Relaxed surfaces of Sc2ZnN (P63/mmc)

Miller indices refer to the conventional cell with roughly a = 3.2 Å, c = 14.0 Å. A slab's termination, or an adsorbate's site, needn't be the most stable one. Unless it was free, the lattice is the bulk crystal's, which may come from another functional.

A (10-10) slab (8 N, 16 Sc and 8 Zn atoms), relaxed in r2SCAN:
32
Lattice="3.2097 0 0 0 14.1345 0 0 0 26.9452" pbc="T T F"
Sc 0 8.309 8.592
Sc 0 12.893 8.592
N 1.605 0.011 9.328
N 1.605 7.056 9.328
Zn 1.605 10.601 9.251
Sc 0 1.268 10.231
Sc 0 5.799 10.231
Sc 1.605 8.238 11.189
Sc 1.605 12.964 11.189
Zn 1.605 3.534 11.318
Zn 0 10.601 11.252
N 0 0.06 12.09
N 0 7.007 12.09
Sc 1.605 1.231 13.023
Sc 1.605 5.836 13.023
Zn 1.605 10.601 13.234
Zn 0 3.534 13.711
Sc 0 8.298 13.922
Sc 0 12.904 13.922
N 1.605 7.127 14.855
N 1.605 14.074 14.855
Zn 0 10.601 15.628
Zn 1.605 3.534 15.694
Sc 0 1.171 15.756
Sc 0 5.897 15.756
Sc 1.605 8.335 16.714
Sc 1.605 12.866 16.714
N 0 7.078 17.617
N 0 14.124 17.617
Zn 0 3.534 17.694
Sc 1.605 1.241 18.354
Sc 1.605 5.826 18.354

A (0001) slab (2 N, 4 Sc and 2 Zn atoms), relaxed in r2SCAN with the first 3 atoms held:
8
Lattice="3.2097 0 0 -1.6048 2.7797 0 0 0 26.7469" pbc="T T F"
Zn 0 1.853 12.23
Sc 1.605 0.927 14.517
N 0 0 15.763
Sc 0 1.853 7.442
N 0 0 8.668
Sc 1.605 0.927 9.907
Sc 0 1.853 16.977
Zn 1.605 0.927 19.183

A (10-18) slab (14 N, 28 Sc and 14 Zn atoms), relaxed in r2SCAN with the first 20 atoms held:
56
Lattice="3.2097 0 0 0 26.3492 0 0 0 24.9557" pbc="T T F"
Sc 0 10.042 10.929
N 0 12.274 10.987
Sc 0 14.506 11.044
N 0 25.448 10.987
Sc 1.605 0.55 11.541
Zn 1.605 4.905 11.484
Sc 0 21.652 11.923
Zn 0 17.297 11.981
Sc 1.605 7.696 12.42
N 1.605 9.928 12.478
Sc 1.605 12.16 12.535
N 1.605 23.103 12.478
Zn 0 2.559 12.975
Sc 0 24.553 13.032
Sc 1.605 19.306 13.414
Zn 1.605 14.951 13.472
Sc 0 5.35 13.911
N 0 7.582 13.969
Sc 0 9.815 14.027
N 0 20.757 13.969
Sc 1.605 2.312 7.518
Sc 0 19.039 7.822
Zn 1.605 23.899 7.813
N 0 3.732 7.97
Sc 0 15.03 8.09
N 0 17.09 8.274
Sc 1.605 5.119 8.462
Zn 0 22.017 8.927
Sc 0 26.296 8.951
Zn 1.605 8.321 9.258
Sc 1.605 12.48 9.433
N 1.605 1.398 9.452
N 1.605 14.748 9.485
Sc 1.605 17.077 9.662
Sc 0 2.889 10.045
Zn 1.605 20.141 9.982
Zn 0 6.63 10.278
Sc 1.605 23.992 10.5
Sc 1.605 22.213 14.455
Zn 0 13.226 14.678
Sc 0 16.967 14.911
Zn 1.605 26.064 14.974
Sc 1.605 2.78 15.293
N 1.605 5.108 15.471
Sc 1.605 7.376 15.523
N 1.605 18.458 15.504
Zn 1.605 11.535 15.698
Sc 0 19.909 16.004
Zn 0 24.189 16.028
Sc 1.605 14.737 16.494
N 0 2.766 16.681
Sc 0 4.826 16.865
N 0 16.124 16.986
Sc 0 0.817 17.134
Zn 1.605 22.306 17.142
Sc 1.605 17.544 17.438

A (10-16) slab (12 N, 24 Sc and 12 Zn atoms), relaxed in r2SCAN with the first 16 atoms held:
48
Lattice="3.2097 0 0 0 21.8618 0 0 0 24.5889" pbc="T T F"
Sc 1.605 20.677 11.044
Zn 1.605 6.147 11.096
Sc 1.605 13.478 11.148
N 0 0.328 11.396
N 1.605 11.259 11.396
Sc 1.605 9.04 11.643
Sc 1.605 1.841 11.747
Zn 1.605 16.371 11.695
Sc 0 18.557 12.841
Zn 0 4.026 12.893
Sc 0 11.358 12.946
N 0 9.138 13.193
N 1.605 20.069 13.193
Sc 0 6.919 13.441
Zn 0 14.251 13.493
Sc 0 21.582 13.545
Sc 1.605 17.434 7.351
Sc 1.605 3.036 7.536
N 0 4.512 7.784
N 1.605 15.549 8.027
Sc 1.605 5.949 8.075
Sc 1.605 13.509 8.116
Zn 1.605 20.493 8.225
Zn 1.605 9.232 8.455
Sc 0 0.916 9.272
Sc 0 15.744 9.41
Zn 0 18.753 9.42
N 0 13.41 9.52
N 1.605 2.433 9.587
Zn 0 7.69 9.666
Sc 0 11.192 9.86
Sc 0 3.966 9.959
Sc 1.605 16.431 14.629
Sc 1.605 9.205 14.729
Zn 1.605 12.707 14.923
N 0 17.965 15.002
N 1.605 6.987 15.069
Zn 1.605 1.644 15.169
Sc 1.605 4.654 15.179
Sc 1.605 19.481 15.317
Zn 0 11.165 16.134
Zn 0 21.766 16.364
Sc 0 6.889 16.473
Sc 0 14.448 16.513
N 0 4.849 16.562
N 1.605 15.886 16.805
Sc 0 17.361 17.052
Sc 0 2.963 17.238

A (10-15) slab (12 N, 24 Sc and 12 Zn atoms), relaxed in r2SCAN with the first 18 atoms held:
48
Lattice="3.2097 0 0 1.6048 19.8229 0 0 0 26.4617" pbc="T T F"
Sc 1.605 9.84 11.084
Sc 3.21 19.426 11.414
N 3.21 1.141 11.627
Sc 1.605 2.68 11.84
Sc 3.21 12.266 12.17
Zn 3.21 15.197 12.453
N 3.21 10.078 12.618
Zn 3.21 4.96 12.783
Sc 3.21 7.891 13.066
Sc 1.605 17.477 13.396
N 3.21 19.015 13.609
Sc 3.21 0.731 13.822
Sc 1.605 10.317 14.152
Zn 1.605 13.248 14.435
N 1.605 8.13 14.6
Zn 1.605 3.011 14.765
Sc 1.605 5.942 15.048
Sc 3.21 15.528 15.378
Sc 1.605 3.606 7.558
N 3.21 5.09 7.734
Sc 1.605 6.561 7.962
Sc 3.21 15.826 8.064
Zn 3.21 18.973 8.663
Zn 3.21 8.882 8.896
N 3.21 14.007 8.886
Sc 3.21 11.927 9.167
Sc 3.21 1.556 9.449
N 1.605 3.098 9.627
Sc 3.21 4.653 9.925
Zn 1.605 17.328 10.012
Sc 1.605 14.299 10.23
N 1.605 12.071 10.594
Zn 1.605 6.94 10.771
N 1.605 17.081 15.604
Sc 3.21 18.602 15.781
Zn 3.21 11.833 16.01
Sc 3.21 8.351 16.122
N 3.21 6.186 16.667
Sc 3.21 3.908 16.97
Zn 3.21 0.944 17.059
Zn 1.605 10.413 17.36
Sc 1.605 13.731 17.431
N 3.21 15.172 17.584
Sc 1.605 16.698 17.751
Sc 1.605 6.225 18.075
N 1.605 4.199 18.338
Zn 3.21 19.14 18.506
Sc 1.605 2.331 19.082

A (10-17) slab (14 N, 28 Sc and 14 Zn atoms), relaxed in r2SCAN with the first 21 atoms held:
56
Lattice="3.2097 0 0 1.6048 24.0496 0 0 0 26.0634" pbc="T T F"
Sc 3.21 15.071 10.879
Sc 1.605 2.672 11.152
Zn 3.21 22.378 11.479
N 3.21 4.154 11.615
Zn 1.605 9.979 11.751
Sc 1.605 5.636 12.079
N 1.605 15.054 12.432
Sc 1.605 17.286 12.351
Sc 1.605 12.822 12.513
Sc 3.21 0.423 12.785
Zn 1.605 20.129 13.113
N 1.605 1.905 13.249
Zn 3.21 7.73 13.385
Sc 3.21 3.387 13.712
Sc 3.21 15.037 13.985
Sc 3.21 10.573 14.147
N 3.21 12.805 14.066
Sc 3.21 22.223 14.419
Zn 3.21 17.88 14.746
N 1.605 23.705 14.882
Zn 1.605 5.481 15.019
Sc 3.21 23.784 7.261
Sc 3.21 19.812 7.728
N 3.21 21.863 7.796
Sc 1.605 7.159 7.958
Zn 1.605 2.711 8.339
N 3.21 8.605 8.316
Sc 1.605 10.023 8.72
Sc 1.605 17.391 9.21
N 1.605 19.639 9.154
Sc 1.605 21.931 9.185
Zn 1.605 13.266 9.307
Zn 3.21 0.88 9.406
Sc 3.21 4.909 9.539
N 1.605 6.396 9.951
Sc 3.21 7.901 10.443
Zn 3.21 11.647 10.433
N 3.21 17.283 10.716
Sc 3.21 19.534 10.743
Sc 1.605 1.125 15.285
Sc 1.605 12.761 15.605
Sc 1.605 8.266 15.698
N 1.605 10.539 15.793
Zn 1.605 16.238 16.056
Sc 1.605 19.975 16.063
N 3.21 21.497 16.565
Zn 3.21 3.231 16.664
Sc 1.605 22.977 16.972
N 3.21 8.251 17.096
Zn 3.21 14.614 17.149
Sc 3.21 10.311 17.19
Sc 3.21 6.23 17.328
Sc 3.21 17.849 17.77
Zn 1.605 1.436 17.962
N 1.605 19.264 18.179
Sc 3.21 20.705 18.553

A (10-17) slab (28 N, 56 Sc and 28 Zn atoms), relaxed in r2SCAN with the first 42 atoms held:
112
Lattice="6.4193 0 0 1.6048 24.0496 0 0 0 26.3357" pbc="T T F"
Sc 3.21 4.921 11.071
Sc 6.419 4.921 11.071
Zn 3.21 0.578 11.398
Zn 6.419 0.578 11.398
N 1.605 6.402 11.534
N 4.815 6.402 11.534
Zn 3.21 12.227 11.67
Zn 6.419 12.227 11.67
Sc 3.21 7.884 11.998
Sc 6.419 7.884 11.998
Sc 3.21 19.534 12.27
Sc 6.419 19.534 12.27
Sc 3.21 15.071 12.432
Sc 6.419 15.071 12.432
N 3.21 17.303 12.351
N 6.419 17.303 12.351
Sc 1.605 2.672 12.704
Sc 4.815 2.672 12.704
Zn 3.21 22.378 13.032
Zn 6.419 22.378 13.032
N 3.21 4.154 13.168
N 6.419 4.154 13.168
Zn 1.605 9.979 13.304
Zn 4.815 9.979 13.304
Sc 1.605 5.636 13.631
Sc 4.815 5.636 13.631
Sc 1.605 17.286 13.904
Sc 4.815 17.286 13.904
N 1.605 15.054 13.985
N 4.815 15.054 13.985
Sc 1.605 12.822 14.066
Sc 4.815 12.822 14.066
Sc 3.21 0.423 14.338
Sc 6.419 0.423 14.338
Zn 1.605 20.129 14.665
Zn 4.815 20.129 14.665
N 1.605 1.905 14.802
N 4.815 1.905 14.802
Zn 3.21 7.73 14.938
Zn 6.419 7.73 14.938
Sc 3.21 3.387 15.265
Sc 6.419 3.387 15.265
Sc 1.618 21.819 7.601
Sc 4.821 21.736 7.654
N 1.625 23.762 7.663
Sc 3.209 9.421 7.874
Sc 6.42 9.427 7.871
N 1.606 10.861 8.249
N 4.814 10.863 8.245
Zn 6.184 4.589 8.421
Zn 3.405 4.731 8.391
Sc 3.207 12.279 8.656
Sc 6.422 12.28 8.661
Sc 4.891 0.041 8.882
Sc 1.547 0.052 8.903
N 3.22 21.765 9.046
N 6.423 21.764 9.041
Zn 3.317 15.55 9.225
Zn 6.315 15.547 9.229
Sc 3.228 19.533 9.169
Sc 6.41 19.534 9.17
Sc 1.605 7.126 9.435
Sc 4.816 7.162 9.452
Zn 1.672 3.005 9.682
Zn 4.66 2.834 9.8
N 3.206 8.621 9.861
N 6.424 8.623 9.857
Zn 1.607 13.987 10.307
Sc 1.604 10.138 10.365
Sc 4.816 10.148 10.363
Zn 4.813 13.862 10.386
Sc 1.611 21.757 10.622
Sc 4.819 21.783 10.61
N 1.607 19.496 10.656
N 4.817 19.509 10.673
Sc 1.606 17.29 10.835
Sc 4.815 17.325 10.868
Sc 3.209 15.032 15.468
Sc 6.419 15.066 15.5
Sc 3.205 10.573 15.726
Sc 6.414 10.6 15.713
N 3.207 12.848 15.663
N 6.417 12.86 15.68
Zn 6.417 18.37 16.029
Zn 3.211 18.494 15.95
Sc 3.208 22.209 15.973
Sc 6.42 22.218 15.971
Zn 1.76 5.473 16.535
N 1.6 23.734 16.478
N 4.819 23.736 16.475
Zn 4.748 5.302 16.653
Sc 1.603 1.145 16.884
Sc 4.814 1.181 16.901
Zn 1.71 16.81 17.107
Zn 4.708 16.807 17.11
Sc 1.614 12.822 17.166
Sc 4.797 12.823 17.166
N 1.601 10.592 17.295
N 4.805 10.592 17.29
Sc 4.872 8.255 17.433
Sc 1.528 8.267 17.453
Sc 1.602 20.077 17.675
Sc 4.817 20.078 17.679
Zn 3.015 3.576 17.945
Zn 6.655 3.718 17.914
N 3.21 21.494 18.09
N 6.418 21.495 18.087
Sc 1.604 22.93 18.465
Sc 4.815 22.936 18.462
N 6.399 8.595 18.673
Sc 6.407 10.537 18.735
Sc 3.203 10.621 18.681

A (10-19) slab (16 N, 32 Sc and 16 Zn atoms), relaxed in r2SCAN with the first 33 atoms held:
64
Lattice="3.2097 0 0 1.6048 28.7338 0 0 0 28.8607" pbc="T T F"
N 1.605 14.213 11.666
Sc 3.21 25.95 11.721
Zn 3.21 6.828 11.78
Sc 1.605 16.44 11.839
N 1.605 27.37 12.35
Sc 3.21 9.567 12.86
Zn 1.605 19.178 12.919
Sc 1.605 0.056 12.979
N 3.21 11.793 13.033
Zn 1.605 4.408 13.147
Sc 1.605 23.53 13.088
Sc 3.21 14.019 13.207
N 3.21 24.95 13.717
Sc 1.605 7.147 14.227
Zn 3.21 16.758 14.287
Sc 1.605 26.37 14.346
N 1.605 9.373 14.401
Zn 3.21 1.988 14.515
Sc 3.21 21.11 14.455
Sc 1.605 11.599 14.574
N 1.605 22.53 15.084
Sc 3.21 4.727 15.595
Zn 1.605 14.338 15.654
Sc 3.21 23.95 15.713
N 3.21 6.953 15.768
Sc 1.605 18.69 15.823
Sc 3.21 9.179 15.941
Zn 3.21 28.302 15.882
N 3.21 20.11 16.452
Sc 1.605 2.306 16.962
Zn 3.21 11.918 17.021
N 1.605 4.533 17.135
Sc 1.605 21.529 17.081
Sc 3.21 4.473 7.685
Zn 1.605 28.625 7.708
N 1.605 5.87 8.217
Zn 3.21 26.734 8.641
Sc 3.21 7.229 8.787
Sc 1.605 2.055 9.014
N 3.21 3.481 9.576
Zn 3.21 10.428 9.688
Zn 1.605 24.98 9.656
Sc 1.605 4.924 10.243
Sc 3.21 14.36 10.216
Sc 1.605 28.392 10.405
Zn 1.605 8.703 10.639
N 1.605 1.078 10.99
Sc 1.605 11.981 11.547
Sc 3.21 2.485 11.613
Zn 3.21 21.065 11.791
Sc 3.21 16.303 17.191
Sc 1.605 6.74 17.288
Zn 1.605 25.747 17.409
N 1.605 17.655 17.777
Sc 3.21 19.066 18.345
Zn 3.21 23.617 18.432
Sc 1.605 28.595 18.379
N 3.21 2.112 18.505
Sc 3.21 4.342 18.65
Sc 1.605 1.966 19.994
N 3.21 28.557 19.955
Sc 3.21 26.116 20.117
N 1.605 26.452 21.246
Sc 1.605 28.344 21.445

A (10-19) slab (24 N, 48 Sc and 24 Zn atoms), relaxed in r2SCAN with the first 34 atoms held:
96
Lattice="3.2097 0 0 1.6048 28.7338 0 0 0 34.3301" pbc="T T F"
N 1.605 9.373 14.401
Zn 3.21 1.988 14.515
Sc 3.21 21.11 14.455
Sc 1.605 11.599 14.574
N 1.605 22.53 15.084
Sc 3.21 4.727 15.595
Zn 1.605 14.338 15.654
Sc 3.21 23.95 15.713
N 3.21 6.953 15.768
Sc 1.605 18.69 15.823
Sc 3.21 9.179 15.941
Zn 3.21 28.302 15.882
N 3.21 20.11 16.452
Sc 1.605 2.306 16.962
Zn 3.21 11.918 17.021
N 1.605 4.533 17.135
Sc 1.605 21.529 17.081
Sc 3.21 16.27 17.19
Zn 1.605 25.881 17.249
Sc 1.605 6.759 17.309
N 1.605 17.69 17.819
Sc 1.605 28.62 18.329
Zn 1.605 9.498 18.389
Sc 3.21 19.109 18.448
N 3.21 2.113 18.503
Sc 1.605 13.85 18.557
Zn 3.21 23.461 18.617
Sc 3.21 4.339 18.676
N 3.21 15.27 19.186
Sc 3.21 26.2 19.697
Zn 3.21 7.078 19.756
Sc 1.605 16.689 19.815
Sc 3.21 11.43 19.925
N 3.21 28.426 19.87
Zn 3.21 0.225 7.637
Sc 3.21 4.536 7.745
N 1.605 5.936 8.251
Zn 3.21 27.07 8.411
Sc 3.21 7.306 8.799
Sc 1.605 2.15 9.068
Zn 1.605 25.405 9.535
N 3.21 3.565 9.637
Zn 3.21 10.618 9.573
Sc 3.21 14.219 10.115
Sc 1.605 5.005 10.312
Sc 1.605 28.433 10.382
Zn 1.605 8.923 10.59
N 1.605 1.11 11.006
Sc 3.21 2.515 11.648
Sc 1.605 11.94 11.555
N 1.605 14.137 11.579
Sc 1.605 16.382 11.634
Zn 3.21 7.003 11.688
Zn 3.21 20.994 11.806
Sc 3.21 26.016 11.762
N 1.605 27.392 12.348
Sc 3.21 9.59 12.914
Zn 1.605 19.118 12.943
Sc 1.605 0.084 12.991
N 3.21 11.778 13.054
Sc 3.21 14.059 13.147
Sc 1.605 23.474 13.071
Zn 1.605 4.386 13.197
N 3.21 24.892 13.636
Zn 3.21 16.991 14.027
Sc 1.605 7.144 14.212
Sc 1.605 26.347 14.336
Sc 1.605 1.924 19.998
Zn 1.605 21.073 19.968
N 1.605 12.84 20.546
Zn 1.605 5.221 20.884
Sc 3.21 14.262 21.124
Sc 1.605 23.797 21.085
N 1.605 26.022 21.234
Sc 1.605 8.988 21.278
Zn 3.21 18.604 21.386
Sc 1.605 28.243 21.399
Zn 3.21 3.48 21.816
N 3.21 10.431 21.949
Sc 1.605 11.856 22.528
Sc 3.21 21.37 22.455
N 3.21 23.604 22.602
Sc 3.21 6.677 22.739
Sc 3.21 25.823 22.755
Zn 1.605 16.068 22.857
N 1.605 8.04 23.305
Sc 3.21 9.429 23.839
Zn 3.21 13.978 23.854
Sc 1.605 18.939 23.865
N 1.605 21.185 23.988
Sc 1.605 23.418 24.13
N 3.21 18.894 25.434
Sc 3.21 21.04 25.484
Sc 3.21 16.458 25.578
N 1.605 16.783 26.709
Sc 1.605 18.676 26.925

A (10-15) slab (24 N, 48 Sc and 24 Zn atoms), relaxed in r2SCAN:
96
Lattice="6.4193 0 0 1.6048 19.8229 0 0 0 26.792" pbc="T T F"
N 7.991 19.443 7.604
Sc 1.609 17.507 7.915
Sc 4.836 17.403 7.986
Sc 1.593 7.517 8.408
Sc 4.797 7.524 8.41
N 3.197 9.004 8.523
N 6.406 8.996 8.472
Zn 4.637 13.819 8.49
Zn 1.79 13.856 8.472
Sc 1.607 0.164 8.588
Sc 1.578 10.458 8.609
Sc 4.816 10.466 8.606
Sc 4.882 0.157 8.817
N 6.433 17.745 9.321
N 3.231 17.772 9.301
Zn 4.391 3.147 9.421
Zn 1.798 3.163 9.51
Zn 6.43 12.618 9.759
Zn 3.193 12.373 10.035
Sc 3.224 15.686 10.005
Sc 6.425 15.663 9.985
Sc 6.395 5.49 10.243
Sc 3.192 5.605 10.327
N 1.602 7.098 10.506
N 4.785 7.1 10.515
Sc 6.406 8.604 10.729
Sc 3.196 8.749 10.773
Zn 0.291 1.361 10.941
Sc 1.661 18.131 10.893
Sc 4.8 18.148 10.87
Zn 2.923 1.294 10.988
Zn 1.383 10.987 11.398
Zn 5.017 11.002 11.373
N 1.592 15.996 11.494
N 4.846 15.992 11.505
Sc 1.591 13.82 11.914
Sc 4.833 13.818 11.916
Zn 4.843 0.242 12.137
Sc 4.809 3.48 12.196
Sc 1.619 3.598 12.23
N 3.213 5.087 12.444
N 6.402 5.061 12.414
Sc 1.558 6.609 12.693
Sc 4.835 6.586 12.695
Sc 3.219 16.211 12.98
Sc 6.422 16.258 13.067
Zn 3.224 19.078 13.173
N 3.206 13.943 13.385
N 6.423 14.009 13.407
Zn 6.405 8.875 13.619
Sc 3.207 11.694 13.725
Sc 6.41 11.741 13.812
Sc 3.189 1.544 14.097
Sc 6.466 1.52 14.099
N 4.812 3.043 14.348
N 1.622 3.068 14.378
Sc 6.405 4.532 14.562
Sc 3.215 4.65 14.596
Zn 3.181 7.888 14.655
Sc 1.619 14.132 14.878
Sc 4.796 14.135 14.876
N 1.618 11.956 15.298
N 4.783 11.96 15.288
Zn 1.827 16.966 15.394
Zn 4.612 16.951 15.419
Zn 5.102 6.836 15.804
Zn 1.314 6.768 15.851
Sc 1.549 9.821 15.899
Sc 4.829 9.804 15.922
Sc 6.433 19.203 16.019
Sc 3.223 19.349 16.063
N 3.239 1.03 16.277
N 6.422 1.032 16.286
Sc 4.832 2.525 16.465
Sc 1.629 2.64 16.549
Sc 3.204 12.29 16.807
Sc 6.405 12.266 16.787
Zn 6.436 15.58 16.757
Zn 3.199 15.334 17.033
Zn 6.226 4.966 17.282
Zn 3.633 4.982 17.371
N 3.196 10.208 17.471
N 6.398 10.181 17.491
Sc 3.143 7.972 17.975
Sc 6.418 7.966 18.204
Sc 1.632 17.495 18.183
Sc 4.813 17.487 18.186
Zn 1.42 14.096 18.32
Zn 4.992 14.133 18.302
N 6.432 18.948 18.269
N 3.223 18.957 18.32
Sc 3.228 0.606 18.382
Sc 6.432 0.613 18.384
Sc 4.793 10.549 18.806
Sc 1.601 10.445 18.877
N 1.638 8.51 19.188

A (10-13) slab (10 N, 20 Sc and 10 Zn atoms), relaxed in r2SCAN with the first 15 atoms held:
40
Lattice="3.2097 0 0 1.6048 16.411 0 0 0 27.3386" pbc="T T F"
Sc 3.21 7.334 12.238
Sc 1.605 1.981 12.307
Zn 1.605 12.863 12.273
N 3.21 0.437 12.472
Sc 3.21 15.304 12.637
Zn 3.21 4.422 12.672
Sc 1.605 9.951 12.706
N 1.605 7.936 13.669
Sc 1.605 5.922 14.632
Sc 3.21 0.569 14.701
Zn 3.21 11.451 14.667
N 3.21 15.436 14.866
Sc 1.605 13.892 15.031
Zn 1.605 3.01 15.066
Sc 3.21 8.539 15.1
Sc 3.21 9.505 7.597
N 1.605 10.318 8.686
Zn 3.21 6.452 8.93
Sc 3.21 3.248 9.891
Sc 1.605 8.556 9.976
Sc 3.21 11.171 10.049
N 1.605 1.803 10.081
Zn 3.21 14.098 10.203
Sc 3.21 0.287 10.29
Zn 1.605 5.512 10.697
N 3.21 9.307 11.309
N 3.21 6.535 16.013
Zn 1.605 10.245 16.813
Sc 3.21 15.603 17.085
Zn 3.21 1.739 17.186
Sc 3.21 4.67 17.305
Sc 1.605 7.26 17.332
N 1.605 14.093 17.286
Sc 3.21 12.529 17.444
Zn 3.21 9.171 18.636
N 1.605 5.561 18.664
Sc 1.605 14.143 19.442
Sc 3.21 6.409 19.744
N 3.21 12.681 19.668
Sc 1.605 11.201 19.774

A (10-12) slab (8 N, 16 Sc and 8 Zn atoms), relaxed in r2SCAN with the first 14 atoms held:
32
Lattice="3.2097 0 0 0 15.1885 0 0 0 25.297" pbc="T T F"
Sc 0 5.023 10.949
Zn 1.605 7.491 10.924
N 1.605 3.525 11.355
N 0 11.119 11.355
Sc 0 2.026 11.761
Zn 1.605 14.746 11.786
Sc 0 9.281 12.624
Sc 1.605 11.939 12.673
Sc 1.605 4.006 13.536
Zn 0 6.474 13.511
N 0 2.507 13.942
N 1.605 10.101 13.942
Sc 1.605 1.008 14.348
Zn 0 13.729 14.373
Sc 0 10.93 7.635
Sc 1.605 5.931 8.389
N 1.605 11.836 8.648
N 0 4.521 8.785
Zn 0 8.269 8.856
Sc 1.605 3.059 9.214
Zn 0 0.536 9.508
Sc 0 12.856 9.91
Sc 1.605 10.261 10.145
Sc 0 10.959 15.152
Sc 1.605 8.364 15.387
Zn 1.605 5.496 15.789
Sc 0 2.973 16.083
Zn 1.605 12.952 16.441
N 1.605 1.51 16.512
N 0 9.384 16.649
Sc 0 0.1 16.908
Sc 1.605 10.29 17.662

A (10-14) slab (10 N, 20 Sc and 10 Zn atoms), relaxed in r2SCAN with the first 12 atoms held:
40
Lattice="3.2097 0 0 0 17.9835 0 0 0 25.0954" pbc="T T F"
Sc 1.605 10.703 11.049
Zn 1.605 7.759 11.091
Zn 0 16.178 11.819
Sc 0 13.234 11.862
Sc 1.605 0.565 12.506
N 0 2.117 12.548
N 0 11.109 12.548
Sc 1.605 3.67 12.59
Sc 0 8.984 13.234
Zn 0 6.041 13.276
Sc 1.605 11.516 14.046
Zn 1.605 14.459 14.004
Sc 0 16.359 7.468
Zn 0 1.488 7.698
Sc 1.605 4.039 8.195
N 0 5.578 8.24
Sc 1.605 7.044 8.297
N 0 14.591 8.412
Sc 0 12.553 8.915
Zn 0 9.467 8.987
Zn 1.605 0 9.297
Sc 1.605 15.011 9.724
Sc 0 2.304 10.337
N 1.605 12.847 10.313
N 1.605 3.836 10.361
Sc 0 5.395 10.449
Sc 0 16.824 14.646
N 1.605 0.399 14.734
Sc 0 1.931 14.758
N 1.605 9.371 14.782
Sc 1.605 7.208 15.371
Zn 1.605 4.235 15.799
Zn 0 12.752 16.109
Sc 0 9.666 16.18
N 0 7.627 16.683
Sc 1.605 15.174 16.798
Sc 1.605 0.196 16.9
N 0 16.641 16.855
Zn 0 2.747 17.397
Sc 0 5.86 17.627

A (11-28) slab (18 N, 36 Sc and 18 Zn atoms), relaxed in r2SCAN with the first 24 atoms held:
72
Lattice="5.5593 0 0 0 19.0949 0 0 0 25.1037" pbc="T T F"
Sc 0.927 7.233 11.014
Sc 4.633 16.78 11.014
Zn 3.706 0.458 11.364
N 0 5.231 11.364
Zn 1.853 10.005 11.364
N 0 14.779 11.364
Sc 4.633 3.23 11.714
Sc 0.927 12.777 11.714
Sc 3.706 6.154 12.202
Sc 1.853 15.701 12.202
N 2.78 4.152 12.552
Zn 4.633 8.926 12.552
N 2.78 13.7 12.552
Zn 0.927 18.473 12.552
Sc 1.853 2.151 12.902
Sc 3.706 11.698 12.902
Sc 0.927 5.075 13.39
Sc 4.633 14.622 13.39
N 0 3.073 13.74
Zn 1.853 7.847 13.74
N 0 12.621 13.74
Zn 3.706 17.394 13.74
Sc 4.633 1.072 14.09
Sc 0.927 10.619 14.09
Sc 2.184 0.784 7.451
Sc 3.375 10.331 7.451
N 2.457 8.619 7.949
N 3.103 18.166 7.949
Sc 1.682 6.71 8.16
Sc 3.878 16.257 8.16
Zn 0.44 3.142 8.383
Zn 5.12 12.69 8.383
Zn 3.573 2.763 8.85
Sc 0.783 9.539 8.874
Zn 1.986 12.311 8.85
Sc 4.776 19.086 8.874
N 5.547 7.444 9.065
N 0.013 16.992 9.065
Sc 4.63 5.459 9.392
Sc 0.929 15.006 9.392
Sc 3.654 8.303 9.776
Sc 1.905 17.85 9.776
N 2.745 6.331 10.035
N 2.814 15.878 10.035
Zn 1.469 1.526 10.077
Zn 4.09 11.073 10.077
Sc 1.846 4.36 10.517
Sc 3.713 13.907 10.517
Sc 3.713 3.945 14.587
Sc 1.846 13.493 14.587
Zn 4.09 6.779 15.027
Zn 1.469 16.326 15.027
N 2.814 1.974 15.069
N 2.745 11.521 15.069
Sc 1.905 0.002 15.328
Sc 3.654 9.549 15.328
Sc 0.929 2.846 15.712
Sc 4.63 12.393 15.712
N 0.013 0.86 16.039
N 5.547 10.408 16.039
Sc 0.783 8.313 16.229
Sc 4.776 17.861 16.229
Zn 1.986 5.541 16.253
Zn 3.573 15.089 16.253
Zn 5.12 5.162 16.721
Zn 0.44 14.71 16.721
Sc 3.878 1.595 16.944
Sc 1.682 11.142 16.944
N 2.457 9.233 17.155
N 3.103 18.781 17.155
Sc 3.375 7.521 17.652
Sc 2.184 17.068 17.652

A (20-23) slab (16 N, 32 Sc and 16 Zn atoms), relaxed in r2SCAN with the first 31 atoms held:
64
Lattice="3.2097 0 0 1.6048 29.4733 0 0 0 26.9166" pbc="T T F"
Zn 1.605 8.333 11.246
Sc 3.21 18.092 11.227
Sc 1.605 28.047 11.266
N 3.21 11.984 11.357
Sc 3.21 25.394 11.449
Sc 3.21 5.876 11.488
Zn 1.605 15.635 11.468
N 1.605 4.419 12.024
Sc 3.21 2.962 12.56
Sc 1.605 12.917 12.599
Zn 3.21 22.676 12.579
N 1.605 26.327 12.69
Zn 1.605 0.506 12.801
Sc 3.21 10.265 12.782
Sc 1.605 20.22 12.821
N 3.21 18.763 13.357
Zn 3.21 7.546 13.912
Sc 1.605 17.305 13.893
Sc 3.21 27.26 13.932
N 1.605 11.198 14.023
Zn 3.21 14.849 14.134
Sc 1.605 24.608 14.115
Sc 1.605 5.09 14.154
N 3.21 3.633 14.69
Sc 1.605 2.175 15.226
Zn 1.605 21.89 15.245
Sc 3.21 12.131 15.265
Sc 1.605 9.478 15.448
N 3.21 25.541 15.356
Sc 3.21 19.433 15.487
Zn 1.605 29.192 15.468
Sc 3.21 11.655 7.675
N 1.605 12.623 8.66
Sc 1.605 6.595 8.869
Zn 3.21 9.001 9.006
Sc 1.605 26.111 8.968
N 3.21 5.224 9.373
Sc 1.605 3.797 9.917
Sc 3.21 13.64 9.894
N 3.21 26.98 9.985
Sc 1.605 11.035 10.197
Sc 3.21 20.927 10.206
Zn 1.605 23.369 10.202
Zn 3.21 1.342 10.413
N 1.605 19.554 10.716
N 1.605 18.04 16.026
Zn 1.605 14.331 16.104
Zn 1.605 6.706 16.303
Sc 1.605 26.502 16.489
Sc 3.21 16.607 16.562
N 3.21 10.493 16.679
Sc 3.21 4.261 16.795
Sc 3.21 23.941 16.949
N 1.605 2.846 17.342
Zn 3.21 21.128 17.601
Zn 3.21 28.589 17.591
Sc 1.605 11.357 17.792
Sc 3.21 1.475 17.855
Zn 3.21 13.73 17.961
N 1.605 25.065 18.117
Sc 1.605 18.66 18.15
N 3.21 17.225 18.686
Sc 3.21 26.055 19.049
Sc 1.605 15.821 19.054
